Relaxed structures from a DFT study of an O vacancy in amorphous InGaZnO4 (cooled at 270 K/ps)

They can include metastable forms and reference structures, such as a clean host or a free molecule. Learned potentials proposed many of the starting structures, and made any amorphous part.

A periodic cell (Ga24In24O95Zn24, charge +2), relaxed in r2SCAN:
167
Lattice="12.8965 0 0 0 12.8965 0 0 0 12.8965" pbc="T T T"
O 0.436 0.594 0.017
O 12.223 7.077 0.005
Zn 10.312 7.59 0.007
In 6.226 8.23 0.048
In 8.642 0.415 0.124
In 0.334 8.888 0.12
In 12.831 2.612 0.185
O 0.633 4.678 0.173
O 6.155 2.458 0.339
O 6.869 5.897 0.383
Zn 5.467 4.494 0.549
Ga 3.074 7.426 0.589
In 3.446 11.009 0.583
O 10.521 9.485 0.735
Zn 8.632 9.909 0.901
O 5.284 10.062 0.908
Ga 0.22 11.937 0.871
In 11.883 5.415 1.302
O 4.724 7.484 1.31
O 8.869 2.057 1.371
O 9.97 6.226 1.375
Zn 3.323 1.831 1.499
O 4.396 12.861 1.487
In 6.296 11.766 1.649
O 11.551 3.389 1.673
In 2.127 4.636 1.739
O 7.592 8.434 1.662
O 1.786 11.404 1.668
O 8.474 11.714 1.669
O 1.46 2.577 1.801
O 4.115 3.997 1.791
Zn 8.049 6.343 1.758
O 1.847 6.725 1.78
In 6.992 2.386 2.205
O 11.887 11.695 2.164
O 12.87 9.07 2.342
Ga 10.222 2.554 2.518
Ga 11.144 9.958 2.537
Zn 4.9 8.983 2.666
O 6.804 0.488 3.034
Zn 1.419 10.257 3.15
Zn 0.665 7.414 3.182
O 12.1 6.07 3.339
Zn 10.319 6.897 3.278
O 3.095 9.244 3.311
O 10.519 0.92 3.397
O 3.486 1.841 3.533
O 6.515 3.923 3.458
O 10.027 8.762 3.502
O 8.419 6.48 3.645
Zn 7.949 8.463 3.587
O 5.393 11.082 3.56
In 8.741 12.421 3.724
In 4.749 0.187 3.891
In 1.313 2.243 3.894
O 2.268 4.391 3.859
Ga 11.865 12.557 3.95
O 0.783 0.124 4.022
O 9.578 3.455 4.006
In 4.473 3.723 3.97
O 10.596 11.187 4.124
O 8.031 10.468 4.388
O 6.065 8.552 4.497
O 12.365 2.956 4.688
In 8.066 4.746 4.743
Zn 11.768 4.808 4.797
O 1.369 7.633 5.029
Ga 3.083 8.553 4.967
Ga 6.308 10.363 4.999
O 0.946 10.447 5.09
O 3.945 6.922 5.207
O 5.495 1.774 5.274
O 8.515 0.832 5.413
In 10.366 1.89 5.389
In 9.769 9.842 5.509
Ga 1.583 12.203 5.488
O 3.436 12.538 5.498
In 2.324 5.55 5.585
Ga 5.64 7.246 5.812
O 11.63 0.199 5.852
O 6.634 5.752 5.861
O 11.548 8.643 5.937
O 3.84 4.011 6.046
O 10.312 5.526 5.968
Zn 3.664 1.863 6.077
O 1.634 2.046 6.065
Ga 0.444 8.944 6.081
Ga 7.107 1.746 6.206
O 0.336 4.959 6.352
O 8.986 8.085 6.499
O 3.437 9.421 6.549
Ga 0.079 3.05 6.571
O 7.946 3.442 6.598
O 6.087 11.07 6.623
Ga 10.61 7.205 6.67
Zn 4.159 11.279 6.899
O 11.126 2.884 7.021
O 9.351 11.132 7.097
O 1.407 12.321 7.288
In 11.104 12.072 7.546
Zn 6.754 4.816 7.579
O 6.028 7.832 7.576
In 9.751 4.313 7.744
O 2.592 5.895 7.697
Zn 7.557 11.8 7.685
O 6.733 0.886 7.784
Ga 7.87 7.496 7.813
O 0.942 8.282 7.769
Ga 3.763 4.186 7.936
Zn 2.966 8.067 7.881
Zn 1.878 1.196 8.051
O 3.752 2.115 8.063
In 0.468 6.182 8.083
O 8.338 5.788 8.319
O 11.398 7.024 8.33
O 0.566 2.755 8.449
O 12.358 10.659 8.512
O 4.253 12.304 8.635
Ga 5.183 1.026 8.745
O 5.255 4.914 8.675
Ga 1.114 11.399 8.86
O 10.681 0.441 9.148
O 7.712 8.671 9.247
In 12.101 8.755 9.378
O 10.421 3.514 9.513
O 3.932 7.845 9.546
Ga 5.785 8.46 9.46
O 2.401 10.274 9.551
O 7.895 11.872 9.595
O 1.066 0.165 9.697
In 11.924 1.975 9.829
O 3.037 4.111 9.775
Ga 1.258 3.797 9.886
O 0.365 5.351 9.964
Ga 3.942 11.174 10.037
Ga 9.203 0.064 10.188
O 5.394 10.085 10.322
In 4.324 5.904 10.418
O 5.393 1.629 10.474
O 10.501 9.342 10.598
Zn 2.47 8.601 10.742
Ga 8.785 8.739 10.711
O 0.582 8.198 10.834
Zn 4.031 2.987 11.034
O 6.138 7.159 10.968
O 8.499 1.585 11.107
O 0.82 2.505 11.08
Ga 9.589 3.159 11.098
Zn 6.898 11.162 11.076
O 8.111 4.224 11.228
Zn 6.762 2.8 11.325
In 1.926 0.625 11.493
O 5.244 4.415 11.533
Ga 7.571 5.924 11.544
O 8.994 7.103 11.551
O 3.518 12.038 11.628
Zn 0.738 6.225 11.662
O 11.096 2.4 11.816
O 9.817 12.197 11.779
O 2.807 6.535 11.857
O 7.733 9.604 12.015
Zn 10.919 10.692 11.967
Zn 5.107 0.784 12.447
O 3.356 1.832 12.417
O 12.803 10.777 12.351
O 6.694 12.493 12.536
O 2.499 9.103 12.796

A periodic cell (Ga24In24O95Zn24, charge +2), relaxed in HSE06:
167
Lattice="12.8965 0 0 0 12.8965 0 0 0 12.8965" pbc="T T T"
O 0.448 0.588 0.035
In 8.629 0.394 0.14
In 6.233 8.221 0.054
In 0.333 8.876 0.114
In 12.813 2.599 0.164
O 0.631 4.645 0.19
O 6.126 2.493 0.363
O 6.882 5.95 0.367
Zn 5.458 4.567 0.564
Ga 3.07 7.384 0.599
In 3.449 10.975 0.563
O 10.518 9.476 0.739
Zn 8.632 9.893 0.917
O 5.28 10.05 0.921
Ga 0.235 11.927 0.888
In 11.879 5.394 1.291
O 4.725 7.48 1.284
O 8.862 2.034 1.373
O 9.988 6.232 1.351
Zn 3.172 1.606 1.529
O 4.385 12.817 1.465
O 11.527 3.373 1.641
Zn 8.076 6.368 1.74
O 7.574 8.441 1.682
O 1.813 11.405 1.666
In 6.288 11.745 1.662
O 8.457 11.701 1.679
O 1.438 2.545 1.829
In 2.108 4.593 1.761
O 1.839 6.683 1.762
O 4.125 4.217 1.852
In 6.995 2.376 2.199
O 11.917 11.673 2.189
O 12.88 9.047 2.323
Ga 10.216 2.545 2.517
Ga 11.159 9.945 2.536
Zn 4.903 8.945 2.668
O 6.811 0.483 3.004
Zn 1.446 10.212 3.119
Zn 0.678 7.381 3.17
O 12.092 6.057 3.309
Zn 10.324 6.902 3.258
O 3.112 9.202 3.327
O 10.516 0.912 3.391
O 3.521 1.849 3.506
O 6.52 3.888 3.457
O 10.041 8.764 3.504
O 8.43 6.463 3.632
Zn 7.955 8.446 3.606
O 5.405 11.108 3.58
In 8.743 12.411 3.727
In 4.791 0.204 3.911
In 1.3 2.262 3.932
In 4.464 3.755 3.913
O 2.202 4.373 3.877
O 0.772 0.148 4.04
O 9.562 3.441 3.999
Ga 11.859 12.557 3.959
O 10.588 11.188 4.119
O 8.042 10.453 4.398
O 6.052 8.551 4.515
O 12.342 2.96 4.696
In 8.045 4.735 4.719
Zn 11.766 4.83 4.799
O 1.376 7.621 5.013
Ga 3.079 8.546 4.998
Ga 6.319 10.358 5
O 0.951 10.425 5.059
O 5.531 1.691 5.294
O 3.92 6.928 5.301
O 8.53 0.825 5.408
In 10.372 1.89 5.38
In 9.782 9.853 5.516
Ga 1.593 12.169 5.454
O 3.421 12.588 5.477
In 2.346 5.494 5.616
O 6.665 5.789 5.85
Ga 5.628 7.25 5.842
O 11.6 0.192 5.853
O 11.545 8.641 5.93
Zn 3.687 1.887 6.038
O 3.937 3.986 5.971
O 10.303 5.543 5.98
Ga 0.435 8.914 6.034
O 1.635 2.128 6.083
Ga 7.126 1.725 6.221
O 0.278 5.001 6.329
O 9.012 8.109 6.53
O 3.468 9.567 6.477
Ga 0.055 3.1 6.575
O 7.931 3.445 6.575
O 6.138 11.106 6.609
Ga 10.621 7.209 6.688
Zn 4.233 11.399 6.86
O 11.102 2.889 7.018
O 9.394 11.135 7.108
O 1.348 12.333 7.236
Zn 6.731 4.836 7.554
O 6.043 7.844 7.586
In 11.122 12.092 7.564
In 9.704 4.31 7.7
O 2.502 5.533 7.712
O 0.974 8.274 7.723
Zn 7.597 11.804 7.708
O 6.755 0.915 7.825
Ga 7.878 7.506 7.815
Ga 3.748 4.094 7.928
Zn 1.853 1.207 8.005
O 3.758 2.109 8.037
In 0.51 6.18 8.085
Zn 2.891 8.665 8.059
O 8.323 5.793 8.306
O 11.454 7.061 8.326
O 0.531 2.763 8.45
O 12.37 10.67 8.537
O 4.287 12.324 8.642
O 5.231 4.865 8.655
Ga 5.196 1.055 8.769
Ga 1.136 11.406 8.809
O 10.71 0.456 9.172
O 7.714 8.668 9.256
In 12.099 8.771 9.389
O 2.45 10.228 9.41
O 10.328 3.534 9.484
O 3.917 7.843 9.51
Ga 5.784 8.447 9.464
O 7.936 11.876 9.62
O 1.214 0.133 9.657
In 11.86 2.083 9.787
Ga 1.281 3.78 9.88
O 3.058 4.047 9.852
O 0.38 5.334 9.959
Ga 3.944 11.179 10.019
Ga 9.229 0.082 10.216
O 5.392 10.088 10.3
In 4.312 5.87 10.354
O 5.38 1.638 10.504
O 10.504 9.34 10.612
Ga 8.784 8.745 10.712
O 0.589 8.225 10.822
Zn 2.504 8.483 10.819
O 6.118 7.158 10.952
O 8.5 1.587 11.134
O 0.789 2.476 11.055
Zn 4.027 2.987 11.141
Ga 9.55 3.179 11.096
Zn 6.902 11.158 11.076
O 8.084 4.24 11.247
Zn 6.742 2.82 11.348
In 1.907 0.614 11.486
Ga 7.558 5.944 11.526
O 8.994 7.105 11.532
O 5.23 4.449 11.554
O 3.433 11.96 11.607
Zn 0.727 6.195 11.658
O 11.095 2.486 11.776
O 2.809 6.56 11.82
O 9.841 12.222 11.807
O 7.726 9.592 12.022
Zn 10.919 10.693 11.982
O 12.801 10.766 12.38
Zn 5.125 0.81 12.502
O 3.33 1.775 12.459
O 6.691 12.486 12.555
O 2.49 9.07 12.825
O 12.243 7.059 12.886
Zn 10.335 7.579 12.87

A periodic cell (Ga24In24O95Zn24, charge +2), relaxed in r2SCAN:
167
Lattice="12.8965 0 0 0 12.8965 0 0 0 12.8965" pbc="T T T"
In 8.347 0.621 0.034
In 6.195 8.328 0.004
O 0.631 0.627 0.085
O 6.528 1.92 0.131
O 0.459 4.744 0.078
O 12.133 7.21 0.087
Zn 10.293 7.874 0.055
O 2.559 8.847 0.062
In 0.464 8.925 0.109
In 12.86 2.604 0.166
O 3.438 5.677 0.207
Zn 5.178 4.754 0.428
In 3.336 10.902 0.414
O 6.777 5.955 0.522
O 10.38 9.687 0.74
O 5.191 10.157 0.843
Zn 8.491 10.154 0.752
Ga 0.192 11.946 0.807
Ga 3.16 7.371 1.031
O 9.792 6.102 1.087
Zn 3.519 1.842 1.269
In 11.768 5.411 1.266
O 8.703 2.082 1.581
O 11.532 3.349 1.627
In 2.083 4.738 1.551
O 4.887 7.64 1.586
O 7.537 8.655 1.574
O 1.697 11.199 1.551
In 6.136 11.891 1.572
O 8.293 11.914 1.624
O 4.141 12.849 1.607
O 1.718 2.646 1.715
O 4.813 3.381 1.839
O 1.69 6.77 1.995
O 11.871 11.789 2.114
In 6.705 2.37 2.197
Zn 6.589 6.49 2.333
O 12.752 9.104 2.343
Ga 10.158 2.599 2.523
Ga 11.076 10.035 2.496
Zn 4.86 9.239 2.725
Zn 9.95 6.85 2.978
O 6.494 0.492 3.146
Zn 1.33 10.2 3.152
O 11.792 6.122 3.251
Zn 0.388 7.444 3.282
O 10.477 0.968 3.398
Zn 7.951 8.628 3.428
O 9.975 8.73 3.421
O 3.017 9.24 3.38
O 8.156 6.472 3.546
O 5.406 5.724 3.631
O 5.364 10.993 3.586
O 2.355 4.427 3.7
In 8.636 12.507 3.668
In 4.388 12.864 3.755
In 1.385 2.305 3.865
In 4.53 3.89 3.933
Ga 11.829 12.605 3.882
O 0.779 0.164 4.008
O 3.623 1.898 4.043
O 9.736 3.628 4.034
O 10.553 11.199 4.032
O 6.669 3.196 4.26
O 6.092 8.524 4.393
O 8.006 10.545 4.379
O 12.393 2.999 4.611
Zn 11.527 4.773 4.662
In 8.196 4.868 4.892
Ga 6.315 10.3 5.04
Ga 5.621 6.841 5.062
O 1.276 7.643 5.087
Ga 2.962 8.634 5.063
O 0.846 10.426 5.129
O 8.479 0.933 5.348
In 10.377 1.927 5.38
In 9.774 9.79 5.394
In 2.249 5.535 5.477
O 3.848 7.03 5.541
Ga 1.489 12.17 5.494
O 3.345 12.318 5.474
O 11.547 0.192 5.79
Ga 7.116 2.085 5.775
O 11.493 8.594 5.946
O 1.595 2.208 6.043
O 3.913 4.089 6.016
O 10.159 5.546 5.962
Zn 3.66 2.048 6.051
O 6.877 6.059 6.125
O 0.234 5.065 6.228
Ga 0.381 8.944 6.189
Ga 0.04 3.181 6.511
O 8.854 8.123 6.473
O 5.628 1.49 6.685
O 8.024 3.499 6.691
Ga 10.452 7.226 6.683
O 3.297 9.41 6.676
O 6.114 10.791 6.748
Zn 4.169 11.16 6.894
O 11.118 2.966 6.991
O 9.432 10.905 7.101
O 1.166 12.483 7.255
Zn 3.796 7.585 7.538
In 11.024 12.088 7.486
O 2.5 5.77 7.61
Ga 7.589 7.375 7.611
Zn 6.81 4.737 7.68
O 5.771 7.769 7.839
Zn 1.734 1.324 7.94
Ga 3.66 4.251 7.918
In 9.816 4.412 7.864
O 0.762 8.319 7.925
Zn 7.692 10.783 7.924
In 0.409 6.218 7.996
O 3.478 2.277 8.131
O 11.271 6.941 8.317
Ga 5.022 1.156 8.43
O 0.544 2.91 8.45
O 8.327 5.821 8.392
O 12.244 10.69 8.493
O 4.163 12.403 8.481
O 5.235 4.847 8.626
Ga 0.93 11.541 8.824
O 10.631 0.455 9.087
O 7.694 8.806 9.084
In 11.906 8.763 9.323
O 7.784 11.995 9.425
O 3.715 7.662 9.528
Ga 5.699 8.529 9.525
O 2.249 10.468 9.469
O 10.55 3.549 9.583
O 0.841 0.287 9.712
In 12.022 1.888 9.786
Zn 2.057 8.551 9.757
Ga 1.293 3.895 9.912
O 3.061 4.317 9.884
O 0.335 5.418 9.904
Ga 3.847 11.266 9.894
Ga 9.14 0.091 10.117
O 5.531 1.674 10.112
O 5.302 10.215 10.123
In 4.608 5.889 10.389
Ga 8.685 8.642 10.623
O 10.386 9.375 10.583
Zn 4.164 2.981 10.755
O 0.476 8.202 10.796
O 8.496 1.683 10.932
Zn 6.885 11.139 10.907
O 5.895 7.441 11.039
O 0.918 2.588 11.105
Ga 9.766 3.085 11.158
In 1.96 0.705 11.415
Zn 6.926 2.995 11.398
O 5.444 4.283 11.464
Zn 0.162 6.306 11.537
O 3.444 12.046 11.534
O 9.05 7.158 11.641
O 11.209 2.157 11.784
O 9.587 12.243 11.772
Zn 5.232 0.742 11.943
O 8.517 4.154 11.889
O 7.688 9.629 11.881
Zn 10.814 10.795 11.918
O 3.563 1.81 12.185
O 12.712 10.774 12.309
O 6.542 12.312 12.388
Ga 8.441 5.767 12.687

A periodic cell (Ga24In24O95Zn24, charge +2), relaxed in r2SCAN:
167
Lattice="12.8965 0 0 0 12.8965 0 0 0 12.8965" pbc="T T T"
In 8.354 0.598 0.034
Zn 10.307 7.857 0.046
O 0.711 0.601 0.117
O 6.539 1.902 0.13
O 0.461 4.726 0.082
O 3.446 5.632 0.139
O 12.138 7.196 0.119
In 12.883 2.577 0.175
In 0.465 8.938 0.173
Zn 5.192 4.723 0.413
In 3.368 10.924 0.367
O 6.785 5.927 0.537
O 10.385 9.673 0.733
Ga 0.173 11.912 0.746
O 5.189 10.142 0.829
Zn 8.5 10.136 0.755
Ga 3.18 7.353 0.87
O 9.79 6.087 1.1
Zn 3.517 1.836 1.266
In 11.756 5.381 1.262
O 1.632 10.948 1.387
In 2.089 4.757 1.54
O 4.86 7.633 1.531
O 8.71 2.042 1.599
O 11.534 3.32 1.618
O 7.521 8.655 1.582
In 6.14 11.869 1.578
O 8.3 11.899 1.627
O 4.095 12.809 1.601
O 1.726 2.656 1.718
O 4.818 3.372 1.836
O 1.708 6.833 1.879
O 11.919 11.759 2.114
In 6.713 2.363 2.195
Zn 6.596 6.464 2.342
O 12.733 9.073 2.356
Ga 10.167 2.58 2.53
Ga 11.068 10.021 2.493
Zn 4.844 9.211 2.707
Zn 9.97 6.841 2.987
O 6.475 0.485 3.13
Zn 1.311 10.192 3.148
O 11.816 6.098 3.246
Zn 0.419 7.409 3.245
O 10.508 0.952 3.402
Zn 7.947 8.603 3.432
O 9.958 8.723 3.406
O 3.022 9.287 3.398
O 8.169 6.455 3.547
O 5.39 5.739 3.634
O 5.369 10.98 3.566
O 2.359 4.461 3.684
In 8.657 12.499 3.661
In 4.389 12.856 3.748
In 1.393 2.3 3.864
In 4.531 3.893 3.927
Ga 11.854 12.585 3.882
O 0.808 0.141 3.995
O 3.623 1.899 4.033
O 9.752 3.612 4.037
O 10.562 11.191 4.019
O 6.672 3.197 4.251
O 6.088 8.513 4.383
O 8.009 10.543 4.371
O 12.412 2.995 4.617
Zn 11.544 4.767 4.675
In 8.217 4.863 4.903
O 1.286 7.635 5.041
Ga 6.316 10.291 5.022
Ga 5.608 6.84 5.082
Ga 2.968 8.642 5.068
O 0.819 10.424 5.105
O 8.491 0.931 5.326
In 10.399 1.913 5.387
In 9.764 9.783 5.386
In 2.262 5.551 5.484
Ga 1.497 12.15 5.5
O 3.354 12.306 5.464
O 3.844 7.047 5.561
O 11.577 0.175 5.794
Ga 7.127 2.083 5.761
O 11.461 8.567 5.889
Zn 3.66 2.041 6.046
O 1.596 2.166 6.045
O 3.897 4.085 6.01
O 10.166 5.541 5.96
O 6.875 6.05 6.128
Ga 0.347 8.917 6.131
O 0.267 5.055 6.248
Ga 0.063 3.173 6.523
O 8.842 8.116 6.478
O 5.639 1.484 6.669
O 8.041 3.487 6.682
Ga 10.445 7.223 6.695
O 3.286 9.422 6.682
O 6.128 10.771 6.736
Zn 4.185 11.153 6.878
O 11.135 2.965 6.993
O 9.452 10.908 7.092
O 1.215 12.42 7.277
In 11.062 12.066 7.496
O 2.532 5.795 7.628
Ga 7.569 7.36 7.606
Zn 3.71 7.645 7.615
Zn 6.831 4.711 7.679
O 0.712 8.322 7.843
Zn 1.748 1.286 7.945
Ga 3.668 4.248 7.915
In 9.854 4.426 7.88
O 5.738 7.736 7.862
Zn 7.71 10.773 7.911
In 0.442 6.241 8.011
O 3.489 2.261 8.119
O 11.269 6.908 8.319
Ga 5.036 1.15 8.414
O 8.334 5.811 8.389
O 0.565 2.886 8.455
O 4.183 12.388 8.463
O 5.258 4.797 8.627
O 12.257 10.702 8.554
Ga 0.98 11.483 8.859
O 10.641 0.452 9.08
O 7.695 8.788 9.076
In 11.984 8.744 9.315
O 7.792 11.983 9.416
Ga 5.719 8.511 9.54
O 10.573 3.537 9.597
O 3.731 7.66 9.62
O 2.281 10.421 9.583
O 0.88 0.262 9.712
In 12.04 1.87 9.785
Ga 1.303 3.888 9.914
O 3.075 4.3 9.874
O 0.347 5.412 9.913
Ga 3.886 11.265 9.881
Ga 9.149 0.082 10.106
O 5.544 1.649 10.1
O 5.321 10.195 10.151
In 4.652 5.864 10.378
Zn 2.274 8.601 10.397
O 10.407 9.318 10.55
Ga 8.703 8.603 10.604
Zn 4.191 2.971 10.737
O 0.47 8.18 10.847
O 8.512 1.67 10.933
Zn 6.918 11.123 10.912
O 5.955 7.408 11.04
O 0.926 2.578 11.108
Ga 9.793 3.062 11.171
In 1.994 0.716 11.402
Zn 6.955 2.975 11.398
O 5.482 4.261 11.453
O 3.516 12.087 11.516
Zn 0.155 6.294 11.554
O 9.056 7.131 11.647
O 11.231 2.117 11.79
O 9.582 12.22 11.759
Zn 5.244 0.727 11.93
O 8.547 4.126 11.915
O 7.721 9.607 11.872
Zn 10.789 10.751 11.866
O 3.583 1.826 12.188
O 12.677 10.749 12.256
O 6.551 12.291 12.396
Ga 8.449 5.745 12.698
O 2.592 8.785 12.666
In 6.22 8.315 12.89

A periodic cell (Ga24In24O95Zn24, charge +2), relaxed in HSE06:
167
Lattice="12.8965 0 0 0 12.8965 0 0 0 12.8965" pbc="T T T"
In 8.345 0.602 0.034
In 6.194 8.323 0.008
O 0.627 0.613 0.078
O 6.546 1.905 0.13
O 0.457 4.716 0.097
O 12.157 7.183 0.088
Zn 10.323 7.85 0.071
O 2.543 8.823 0.088
In 0.464 8.9 0.1
In 12.865 2.588 0.158
O 3.426 5.64 0.255
Zn 5.177 4.754 0.431
In 3.333 10.868 0.397
O 6.8 5.915 0.544
O 10.376 9.668 0.757
Zn 8.488 10.129 0.771
O 5.187 10.152 0.827
Ga 0.216 11.934 0.824
Ga 3.156 7.343 1.045
O 9.815 6.08 1.101
Zn 3.529 1.836 1.26
In 11.772 5.379 1.269
O 8.702 2.049 1.588
O 11.517 3.32 1.601
In 2.072 4.717 1.574
O 4.886 7.629 1.565
O 7.512 8.641 1.59
O 1.733 11.212 1.561
In 6.127 11.885 1.556
O 8.274 11.9 1.626
O 4.159 12.846 1.608
O 1.725 2.634 1.731
O 4.844 3.356 1.845
O 1.696 6.739 2.012
O 11.899 11.768 2.13
In 6.712 2.34 2.2
Zn 6.599 6.485 2.34
O 12.764 9.088 2.338
Ga 10.159 2.576 2.521
Ga 11.093 10.019 2.501
Zn 4.867 9.223 2.712
Zn 9.967 6.832 2.99
O 6.496 0.474 3.14
Zn 1.355 10.171 3.137
O 11.803 6.091 3.243
Zn 0.392 7.422 3.28
O 10.477 0.947 3.4
Zn 7.97 8.605 3.436
O 9.989 8.715 3.429
O 3.033 9.204 3.381
O 5.412 5.712 3.634
O 8.172 6.449 3.551
O 5.37 10.985 3.559
O 2.374 4.412 3.713
In 8.638 12.486 3.66
In 4.397 12.856 3.738
In 1.4 2.288 3.873
In 4.543 3.878 3.924
Ga 11.831 12.59 3.887
O 0.774 0.16 4.024
O 3.638 1.886 4.045
O 9.741 3.603 4.034
O 10.557 11.181 4.024
O 6.68 3.18 4.252
O 6.097 8.511 4.393
O 8.021 10.531 4.379
O 12.414 2.987 4.599
Zn 11.535 4.752 4.666
In 8.207 4.854 4.89
Ga 6.319 10.29 5
Ga 5.632 6.825 5.064
O 1.288 7.625 5.088
Ga 2.971 8.607 5.062
O 0.87 10.401 5.126
O 8.48 0.915 5.333
In 10.378 1.9 5.37
In 9.788 9.78 5.395
O 3.349 12.301 5.44
In 2.269 5.51 5.486
Ga 1.498 12.147 5.484
O 3.86 7.011 5.552
O 11.538 0.173 5.792
Ga 7.123 2.074 5.763
Zn 3.678 2.048 6.045
O 1.601 2.209 6.043
O 3.938 4.077 6.008
O 10.173 5.54 5.965
O 11.499 8.592 5.95
O 6.899 6.053 6.113
O 0.248 5.053 6.234
Ga 0.389 8.922 6.179
Ga 0.045 3.173 6.499
O 8.882 8.125 6.495
O 5.653 1.479 6.696
O 8.032 3.485 6.673
Ga 10.469 7.216 6.692
O 3.335 9.402 6.653
O 6.118 10.849 6.684
Zn 4.17 11.169 6.875
O 11.12 2.956 6.954
O 9.445 10.951 7.06
O 1.182 12.462 7.245
Zn 3.842 7.604 7.536
In 11.054 12.08 7.495
O 2.498 5.724 7.602
Ga 7.629 7.378 7.644
Zn 6.818 4.748 7.66
In 9.807 4.37 7.835
Zn 7.681 11.031 7.794
Zn 1.732 1.314 7.928
Ga 3.669 4.231 7.911
O 5.805 7.758 7.855
O 0.777 8.301 7.911
In 0.427 6.206 7.994
O 3.485 2.26 8.114
O 11.305 6.959 8.316
Ga 5.022 1.15 8.429
O 0.535 2.886 8.449
O 8.355 5.792 8.371
O 12.257 10.684 8.503
O 4.189 12.384 8.487
O 5.245 4.819 8.617
Ga 0.951 11.53 8.818
O 10.658 0.438 9.094
O 7.717 8.699 9.145
In 11.928 8.756 9.326
O 2.268 10.45 9.447
O 7.813 12.009 9.425
O 10.538 3.513 9.547
O 3.716 7.621 9.513
Ga 5.763 8.512 9.544
O 0.869 0.271 9.708
Zn 2.069 8.534 9.739
In 12.035 1.881 9.783
Ga 1.306 3.871 9.9
O 3.07 4.293 9.874
O 0.352 5.396 9.893
Ga 3.861 11.242 9.892
Ga 9.168 0.096 10.131
O 5.534 1.667 10.103
O 5.325 10.201 10.107
In 4.627 5.873 10.352
O 10.417 9.346 10.601
Ga 8.72 8.611 10.653
Zn 4.175 2.973 10.764
O 0.487 8.185 10.787
O 8.515 1.673 10.945
Zn 6.912 11.114 10.897
O 0.934 2.571 11.1
Ga 9.776 3.078 11.136
O 5.855 7.431 11.07
In 1.962 0.685 11.42
Zn 6.943 3.014 11.426
O 5.442 4.287 11.462
Zn 0.171 6.283 11.527
O 3.417 12.003 11.528
O 9.069 7.136 11.675
O 11.233 2.174 11.755
O 9.599 12.24 11.78
Zn 5.259 0.743 11.925
O 8.546 4.151 11.885
O 7.702 9.607 11.889
Zn 10.819 10.778 11.934
O 3.569 1.776 12.174
O 12.718 10.752 12.344
O 6.553 12.297 12.378
Ga 8.459 5.747 12.711
